Relaxed surfaces of Sr3In2Ge3O12 (Ia-3d)

Miller indices refer to the conventional cell with roughly a = 12.9 Å. A slab's termination, or an adsorbate's site, needn't be the most stable one. Unless it was free, the lattice is the bulk crystal's, which may come from another functional.

A (100) slab (24 Ge, 16 In, 96 O and 24 Sr atoms), relaxed in r2SCAN+rVV10 with the first 68 atoms held:
160
Lattice="12.856 0 0 0 12.856 0 0 0 28.256" pbc="T T F"
O 2.004 0.496 11.859
O 10.852 5.932 11.859
O 4.424 6.924 11.859
O 8.432 12.36 11.859
O 12.194 2.004 12.025
O 0.662 4.424 12.025
O 7.09 8.432 12.025
O 5.766 10.852 12.025
In 0 0 12.521
In 6.428 0 12.521
Ge 3.214 1.607 12.521
Sr 9.642 1.607 12.521
Sr 3.214 4.821 12.521
Ge 9.642 4.821 12.521
In 0 6.428 12.521
In 6.428 6.428 12.521
Ge 3.214 8.035 12.521
Sr 9.642 8.035 12.521
Sr 3.214 11.249 12.521
Ge 9.642 11.249 12.521
O 7.09 2.004 13.017
O 5.766 4.424 13.017
O 12.194 8.432 13.017
O 0.662 10.852 13.017
O 4.424 0.496 13.183
O 8.432 5.932 13.183
O 2.004 6.924 13.183
O 10.852 12.36 13.183
O 2.552 2.718 13.731
O 10.304 3.71 13.731
O 3.876 9.146 13.731
O 8.98 10.138 13.731
Sr 0 3.214 14.128
Ge 6.428 3.214 14.128
Ge 0 9.642 14.128
Sr 6.428 9.642 14.128
O 0.496 0.662 14.525
O 12.36 5.766 14.525
O 5.932 7.09 14.525
O 6.924 12.194 14.525
O 9.146 1.21 15.073
O 3.71 5.218 15.073
O 10.138 7.638 15.073
O 2.718 11.646 15.073
O 5.218 2.552 15.239
O 7.638 3.876 15.239
O 1.21 8.98 15.239
O 11.646 10.304 15.239
Ge 1.607 0 15.735
Sr 4.821 0 15.735
Ge 8.035 0 15.735
Sr 11.249 0 15.735
In 3.214 3.214 15.735
In 9.642 3.214 15.735
Sr 1.607 6.428 15.735
Ge 4.821 6.428 15.735
Sr 8.035 6.428 15.735
Ge 11.249 6.428 15.735
In 3.214 9.642 15.735
In 9.642 9.642 15.735
O 11.646 2.552 16.231
O 1.21 3.876 16.231
O 7.638 8.98 16.231
O 5.218 10.304 16.231
O 2.718 1.21 16.397
O 10.138 5.218 16.397
O 3.71 7.638 16.397
O 9.146 11.646 16.397
Sr 0 3.214 7.758
Sr 6.428 9.642 7.758
O 12.221 0.912 8.131
O 0.635 5.516 8.131
O 7.063 7.34 8.131
O 5.793 11.944 8.131
O 3.64 1.128 8.69
O 9.216 5.3 8.69
O 2.788 7.556 8.69
O 10.068 11.728 8.69
O 7.86 2.397 8.875
O 4.997 4.031 8.875
O 11.425 8.825 8.875
O 1.432 10.459 8.875
Sr 7.947 0.025 9.237
Sr 4.909 6.403 9.238
Sr 11.337 6.453 9.238
Sr 1.519 12.831 9.237
Ge 11.205 0.099 9.298
Ge 1.651 6.329 9.297
Ge 8.079 6.527 9.297
Ge 4.777 12.757 9.298
In 3.302 3.096 9.439
In 9.555 3.332 9.439
In 3.127 9.524 9.439
In 9.73 9.76 9.439
O 1.222 2.611 9.748
O 11.634 3.817 9.748
O 5.206 9.039 9.748
O 7.65 10.245 9.748
O 10.091 1.276 10.023
O 2.765 5.151 10.022
O 9.193 7.705 10.022
O 3.663 11.58 10.023
O 5.891 0.609 10.505
O 6.965 5.818 10.504
O 0.537 7.038 10.504
O 12.319 12.246 10.505
Sr 6.428 3.215 10.707
Sr 0 9.641 10.707
Ge 0 3.214 10.911
Ge 6.428 9.642 10.911
O 3.934 2.711 11.391
O 8.924 3.715 11.391
O 2.496 9.141 11.391
O 10.362 10.145 11.391
O 6.897 0.686 16.928
O 5.952 5.745 16.911
O 12.38 7.111 16.911
O 0.469 12.17 16.928
Sr 6.365 3.262 17.317
Sr 12.793 9.594 17.317
Ge 0.007 3.225 17.363
Ge 6.435 9.631 17.363
O 3.902 3.752 17.74
O 10.33 9.104 17.74
O 8.991 2.615 17.751
O 2.563 10.241 17.751
O 0.703 2.018 18.406
O 12.161 4.414 18.442
O 2.028 6.028 18.365
O 8.456 6.828 18.365
O 5.733 8.442 18.442
O 7.131 10.838 18.406
In 0.031 0.122 18.834
O 10.839 0.542 18.777
In 12.848 6.356 18.835
In 6.42 6.5 18.835
O 4.411 12.314 18.777
In 6.459 12.734 18.834
Sr 9.773 4.764 18.937
Sr 3.345 8.092 18.937
Ge 9.373 1.48 19.04
Ge 3.278 4.884 19.015
Ge 9.706 7.972 19.015
Ge 2.945 11.376 19.04
Sr 3.117 1.844 19.158
Sr 9.545 11.012 19.158
O 7.203 4.546 19.479
O 4.517 6.054 19.53
O 10.945 6.802 19.53
O 0.775 8.31 19.479
O 8.337 0.201 19.607
O 6.087 1.937 19.552
O 12.515 10.919 19.552
O 1.909 12.654 19.607
O 2.713 3.877 20.256
O 9.141 8.979 20.256
O 9.007 2.677 20.379
Ge 7.201 3.04 20.401
Ge 0.773 9.816 20.401
O 2.579 10.179 20.379

A (110) slab (24 Ge, 16 In, 96 O and 24 Sr atoms), relaxed in r2SCAN+rVV10:
160
Lattice="11.1336 0 0 -3.7112 10.4969 0 0 0 33.5811" pbc="T T F"
O 6.2 0.89 7.635
In 6.375 2.948 7.917
O 5.077 4.519 7.964
O 5.059 10.292 8.056
O 0.44 0.309 8.201
O -1.613 8.04 8.549
O 2.75 8.607 8.497
Ge 3.358 10.222 8.603
O 8.126 3.772 8.663
Sr 2.954 5.517 8.721
Sr -1.195 5.311 8.768
Sr 0.391 9.312 8.814
O 3.555 1.601 8.895
Ge 6.501 10.08 8.993
In 1.563 1.586 9.251
O 1.185 3.686 9.359
O 6.745 8.344 9.413
O 0.718 6.625 9.459
Ge -2.646 8.078 9.916
O 6.062 2.657 10.044
Sr 6.402 5.168 10.029
Ge 4.368 2.451 10.252
O 7.006 0.067 10.378
O 3.847 4.118 10.539
O 8.495 6.402 10.483
O 9.866 0.266 10.567
Sr 8.366 2.225 10.82
O -0.909 4.023 11.027
Ge 0.782 3.612 11.118
O 2.839 6.733 11.102
Ge 1.109 7.14 11.067
Sr 4.511 8.553 11.088
O -2.299 9.328 11.112
O 0.863 8.892 11.237
O 1.09 1.836 11.303
O 4.051 1.296 11.519
O 5.564 6.486 12.091
In 0.023 0.095 12.229
In 5.632 0.086 12.153
O 7.465 4.203 12.16
In 3.743 5.277 12.325
In -1.904 5.425 12.277
O 0.018 6.524 12.334
O 1.756 4.247 12.42
O 6.893 1.641 12.972
O 6.162 9.009 12.971
O 9.95 1.656 13.15
O 3.138 9.067 13.136
Sr -0.815 8.724 13.21
O 4.8 3.71 13.32
O 8.257 7.008 13.318
Ge 6.515 7.317 13.341
Sr 2.724 2.042 13.397
Ge 6.54 3.323 13.368
O 1.275 0.026 13.954
O 4.381 0.157 14.003
O -1.346 4.427 14.124
O 3.247 6.292 14.142
Sr 8.38 0.129 14.428
Ge -0.908 2.751 14.503
Ge 2.815 7.975 14.495
Sr 0.926 5.379 14.557
O 0.803 2.894 14.927
O 1.095 7.85 14.867
O 6.971 3.849 15.007
O 6.076 6.802 14.977
Ge 4.679 0.751 15.628
Sr 8.38 6.021 15.65
O -1.762 8.462 15.631
Ge -2.745 9.927 15.599
O 3.705 2.232 15.715
Sr 4.686 4.665 15.656
O 9.274 2.042 15.82
O 3.786 8.681 15.79
O 6.402 1.028 15.949
O 6.665 9.667 15.91
O 2.389 4.834 16.638
O -0.465 5.864 16.685
In 0.029 7.99 16.741
In 5.6 7.97 16.744
O 1.391 0.616 16.845
In 1.884 2.741 16.789
In 7.455 2.721 16.787
O 0.533 10.083 16.892
O 8.521 4.419 17.62
O 4.547 6.276 17.582
O 5.641 3.433 17.741
O 7.419 7.291 17.71
O 1.85 7.48 17.815
Sr 10.235 0.772 17.88
O 0.094 3.213 17.899
Ge -0.889 4.679 17.931
Ge 2.824 5.999 17.902
Sr 2.831 9.914 17.874
O 5.115 9.098 18.523
O 7.932 1.554 18.553
O -1.052 8.142 18.604
O 2.95 2.601 18.663
Sr 2.782 0.131 18.974
Ge 4.67 2.727 19.035
Ge -2.764 8 19.027
Sr 6.524 5.378 19.102
O 5.102 1.044 19.388
O -3.202 9.676 19.407
O 2.526 5.406 19.527
O -0.58 5.274 19.576
Sr 0.869 7.29 20.133
O 10.113 1.76 20.212
Ge 8.37 2.069 20.19
Ge 4.684 8.572 20.163
O 2.945 8.958 20.21
Sr 1.04 3.476 20.32
O 4.993 3.819 20.394
O 8.094 6.905 20.38
O 8.018 3.761 20.56
O 5.038 6.889 20.558
O -0.1 9.495 21.111
In 5.598 0.028 21.205
O 1.873 1.275 21.196
In -0.048 0.177 21.254
In -1.832 5.343 21.302
O 7.419 1.238 21.439
In 3.776 5.334 21.377
O 5.61 9.451 21.371
O 2.195 6.544 22.011
O -0.766 7.085 22.227
O 2.718 3.643 22.293
O 4.695 1.484 22.429
Sr 6.366 3.305 22.442
O -0.444 4.079 22.418
Ge -1.074 8.861 22.413
Ge 2.965 1.891 22.463
O -2.765 9.271 22.503
Sr 6.51 7.474 22.71
O 10.35 1.154 23.047
O 8.01 5.515 22.963
O 1.992 9.366 22.991
O 5.15 5.315 23.153
Ge 2.512 7.699 23.278
O 4.206 7.905 23.486
Sr 4.546 10.416 23.502
Ge -0.79 2.829 23.614
O 2.574 1.377 24.071
O 8.6 3.096 24.117
O -0.671 8.934 24.171
In -0.292 6.835 24.28
Ge 8.357 4.831 24.538
O 1.699 6.849 24.635
Sr 2.246 4.063 24.716
Sr 0.661 0.063 24.762
Sr 4.809 0.268 24.809
Ge 5.214 4.974 24.927
O 6.271 9.02 24.867
O 0.242 2.791 24.982
O 4.605 3.359 25.033
O -1.416 5.558 25.329
O 6.915 5.044 25.475
In 4.519 8.196 25.613
O 3.222 9.768 25.566
O 4.345 6.139 25.895

A (100) slab (24 Ge, 16 In, 96 O and 24 Sr atoms), relaxed in r2SCAN+rVV10 with the first 64 atoms held:
160
Lattice="12.856 0 0 0 12.856 0 0 0 27.8587" pbc="T T F"
O 2.004 0.496 11.859
O 10.852 5.932 11.859
O 4.424 6.924 11.859
O 8.432 12.36 11.859
O 12.194 2.004 12.025
O 0.662 4.424 12.025
O 7.09 8.432 12.025
O 5.766 10.852 12.025
In 0 0 12.521
In 6.428 0 12.521
Ge 3.214 1.607 12.521
Sr 9.642 1.607 12.521
Sr 3.214 4.821 12.521
Ge 9.642 4.821 12.521
In 0 6.428 12.521
In 6.428 6.428 12.521
Ge 3.214 8.035 12.521
Sr 9.642 8.035 12.521
Sr 3.214 11.249 12.521
Ge 9.642 11.249 12.521
O 7.09 2.004 13.017
O 5.766 4.424 13.017
O 12.194 8.432 13.017
O 0.662 10.852 13.017
O 4.424 0.496 13.183
O 8.432 5.932 13.183
O 2.004 6.924 13.183
O 10.852 12.36 13.183
O 2.552 2.718 13.731
O 10.304 3.71 13.731
O 3.876 9.146 13.731
O 8.98 10.138 13.731
Sr 0 3.214 14.128
Ge 6.428 3.214 14.128
Ge 0 9.642 14.128
Sr 6.428 9.642 14.128
O 0.496 0.662 14.525
O 12.36 5.766 14.525
O 5.932 7.09 14.525
O 6.924 12.194 14.525
O 9.146 1.21 15.073
O 3.71 5.218 15.073
O 10.138 7.638 15.073
O 2.718 11.646 15.073
O 5.218 2.552 15.239
O 7.638 3.876 15.239
O 1.21 8.98 15.239
O 11.646 10.304 15.239
Ge 1.607 0 15.735
Sr 4.821 0 15.735
Ge 8.035 0 15.735
Sr 11.249 0 15.735
In 3.214 3.214 15.735
In 9.642 3.214 15.735
Sr 1.607 6.428 15.735
Ge 4.821 6.428 15.735
Sr 8.035 6.428 15.735
Ge 11.249 6.428 15.735
In 3.214 9.642 15.735
In 9.642 9.642 15.735
O 11.646 2.552 16.231
O 1.21 3.876 16.231
O 7.638 8.98 16.231
O 5.218 10.304 16.231
Ge 6.428 3.214 7.593
Ge 0 9.642 7.593
Sr 0 3.214 7.754
Sr 6.428 9.642 7.754
O 12.256 0.864 8.05
O 0.6 5.564 8.05
O 7.028 7.292 8.05
O 5.828 11.992 8.05
O 3.659 1.171 8.593
O 9.197 5.257 8.593
O 2.769 7.599 8.593
O 10.087 11.685 8.593
O 7.656 2.564 8.742
O 5.2 3.864 8.742
O 11.628 8.992 8.742
O 1.228 10.292 8.742
Ge 11.201 0.097 9.215
Ge 1.655 6.331 9.215
Ge 8.083 6.525 9.215
Ge 4.773 12.759 9.215
Sr 1.516 0.049 9.334
Sr 11.34 6.379 9.334
Sr 4.912 6.477 9.334
Sr 7.944 12.807 9.334
In 3.314 3.088 9.428
In 9.542 3.34 9.428
In 3.114 9.516 9.428
In 9.742 9.768 9.428
O 1.216 2.618 9.726
O 11.64 3.81 9.726
O 5.212 9.046 9.726
O 7.644 10.238 9.726
O 10.011 1.293 9.805
O 2.845 5.135 9.805
O 9.273 7.721 9.805
O 3.583 11.563 9.805
O 5.856 0.604 10.437
O 7 5.823 10.437
O 0.572 7.032 10.437
O 12.284 12.251 10.437
Ge 0 3.214 10.937
Ge 6.428 9.642 10.937
Sr 6.428 3.214 10.967
Sr 0 9.642 10.967
O 3.941 2.707 11.333
O 8.915 3.721 11.333
O 2.487 9.135 11.333
O 10.369 10.149 11.333
O 2.72 1.221 16.31
O 10.136 5.207 16.31
O 3.708 7.649 16.31
O 9.148 11.635 16.31
O 6.918 0.697 16.861
O 5.938 5.731 16.861
O 12.366 7.125 16.861
O 0.49 12.159 16.861
Ge 0 3.214 17.388
Ge 6.428 9.642 17.388
Sr 6.428 3.214 17.607
Sr 0 9.642 17.607
O 8.981 2.712 17.707
O 3.875 3.716 17.707
O 10.303 9.14 17.707
O 2.553 10.144 17.707
O 10.826 0.445 18.172
O 2.03 5.983 18.172
O 8.458 6.873 18.172
O 4.398 12.411 18.172
O 0.7 1.976 18.39
O 12.156 4.452 18.39
O 5.728 8.404 18.39
O 7.128 10.88 18.39
In 0.015 0.066 18.823
In 12.841 6.362 18.823
In 6.413 6.494 18.823
In 6.443 12.79 18.823
Ge 9.603 1.522 18.894
Ge 3.253 4.906 18.894
Ge 9.681 7.95 18.894
Ge 3.175 11.334 18.894
Sr 3.117 1.763 19.222
Sr 9.739 4.665 19.222
Sr 3.311 8.191 19.222
Sr 9.545 11.093 19.222
O 5.548 1.685 19.334
O 7.308 4.743 19.334
O 0.88 8.113 19.334
O 11.976 11.171 19.334
O 8.393 0.398 19.491
O 4.463 6.03 19.491
O 10.891 6.826 19.491
O 1.965 12.458 19.491
O 10.312 2.478 20.14
O 2.544 3.95 20.14
O 8.972 8.906 20.14
O 3.884 10.378 20.14

A (211) slab (24 Ge, 16 In, 96 O and 24 Sr atoms), relaxed in r2SCAN+rVV10 with the first 66 atoms held:
160
Lattice="11.1336 0 0 0 18.1811 0 0 0 25.5926" pbc="T T F"
Ge 8.35 1.136 10.824
Ge 2.783 7.954 10.824
Sr 8.35 10.227 10.824
Sr 2.783 17.045 10.824
O 6.056 9.208 10.965
O 0.489 18.064 10.965
O 8.675 2.777 11.405
O 3.109 6.313 11.405
Sr 4.639 2.273 11.48
In 1.856 4.545 11.48
In 7.422 4.545 11.48
Sr 10.206 6.818 11.48
Sr 4.639 11.363 11.48
In 1.856 13.636 11.48
In 7.422 13.636 11.48
Sr 10.206 15.908 11.48
O 0.603 2.777 11.556
O 6.169 6.313 11.556
O 3.222 9.208 11.995
O 8.789 18.064 11.995
Ge 0.928 1.136 12.136
Ge 6.495 7.954 12.136
Sr 0.928 10.227 12.136
Sr 6.495 17.045 12.136
O 2.65 0.819 12.4
O 8.217 8.272 12.4
O 6.934 11.751 12.433
O 1.367 15.521 12.433
O 3.681 13.519 12.644
O 9.248 13.753 12.644
O 9.767 10.858 12.948
O 4.2 16.413 12.948
O 6.169 3.596 12.974
O 3.109 3.727 13.049
O 8.675 5.364 13.049
O 0.603 5.495 12.974
O 0.794 12.569 13.041
O 6.361 14.702 13.041
O 5.537 0.949 13.421
Sr 10.206 3.409 13.449
Sr 4.639 5.682 13.449
O 11.104 8.141 13.421
Ge 10.206 12.5 13.449
Ge 4.639 14.772 13.449
O 11.104 1.067 13.624
O 5.537 8.024 13.624
O 4.773 10.976 13.961
O 10.339 16.296 13.961
In 3.711 0 14.105
In 9.278 0 14.105
Ge 6.495 2.273 14.105
Ge 0.928 6.818 14.105
In 3.711 9.091 14.105
In 9.278 9.091 14.105
Ge 6.495 11.363 14.105
Ge 0.928 15.908 14.105
O 8.217 1.885 14.248
O 2.65 7.205 14.248
O 1.886 10.157 14.585
O 7.452 17.115 14.585
Ge 2.783 3.409 14.761
Ge 8.35 5.682 14.761
O 7.452 10.04 14.788
Sr 2.783 12.5 14.761
Sr 8.35 14.772 14.761
O 1.886 17.232 14.788
O 5.541 1.702 7.854
O 11.108 7.388 7.854
O 2.352 12.812 7.923
O 10.48 12.782 7.854
O 4.913 14.489 7.854
O 7.919 14.46 7.923
O 8.068 3.244 8.126
O 2.501 5.847 8.126
Sr 6.549 12.552 8.065
Sr 0.982 14.72 8.065
O 1.862 9.989 8.297
O 7.429 17.283 8.297
O 0.982 1.929 8.469
O 6.548 7.162 8.469
O 7.145 10.256 8.552
O 1.578 17.016 8.552
In 0.025 9.288 8.7
In 5.592 17.984 8.7
Ge 6.653 2.647 8.776
Ge 1.086 6.443 8.776
In 5.479 9.232 8.899
Ge 2.662 11.428 8.872
Ge 8.229 15.843 8.872
In 11.046 18.039 8.899
O 4.399 11.066 8.969
O 9.965 16.205 8.969
Ge 2.509 2.051 9.164
Sr 10.142 3.384 9.233
Sr 4.575 5.706 9.233
Ge 8.076 7.039 9.164
O 9.44 1.053 9.463
O 3.873 8.038 9.463
Ge 10.202 12.538 9.52
Ge 4.635 14.734 9.52
O 3.645 0.844 9.584
O 9.212 8.246 9.584
O 3.026 3.497 9.969
O 5.996 3.783 9.977
O 0.429 5.308 9.977
O 8.593 5.594 9.969
O 10.63 10.813 10.021
O 5.063 16.459 10.021
O 8.521 12.538 10.063
O 2.954 14.734 10.063
O 6.654 1.116 10.307
O 1.087 7.975 10.307
O 5.601 13.506 10.387
O 0.035 13.766 10.387
O 2.321 11.708 10.659
O 7.888 15.564 10.659
O 1.071 3.463 15.123
O 6.637 5.628 15.123
O 9.812 12.765 15.174
O 4.245 14.507 15.174
O 3.187 1.742 15.341
O 8.753 7.348 15.341
O 6.864 12.628 15.329
O 1.297 14.644 15.329
O 6.015 2.745 15.673
O 9.223 4.508 15.722
O 3.656 4.583 15.722
O 0.449 6.346 15.673
O 10.291 9.834 15.911
O 4.724 17.438 15.911
Sr 0.825 1.166 16.038
Sr 6.392 7.925 16.038
Ge 0.935 10.092 16.095
Ge 6.501 17.18 16.095
O 4.207 9.259 16.249
O 9.774 18.012 16.249
Sr 8.482 11.243 16.644
In 0.057 13.493 16.555
In 5.624 13.779 16.555
Sr 2.916 16.028 16.644
O 1.178 11.786 16.679
O 6.745 15.486 16.679
In 0.043 4.401 16.817
In 5.61 4.69 16.817
Sr 8.251 2.349 17.009
Sr 2.684 6.741 17.009
Ge 4.916 10.587 17.043
O 4.271 12.188 17.009
O 9.838 15.084 17.009
Ge 10.483 16.685 17.043
O 6.91 0.211 17.235
O 1.343 8.88 17.235
Sr 4.889 1.569 17.347
O 10.609 2.534 17.343
O 5.042 6.556 17.343
Sr 10.456 7.521 17.347
O 6.471 10.309 17.648
O 0.905 16.962 17.648
O 6.206 3.312 18.171
O 0.64 5.778 18.171
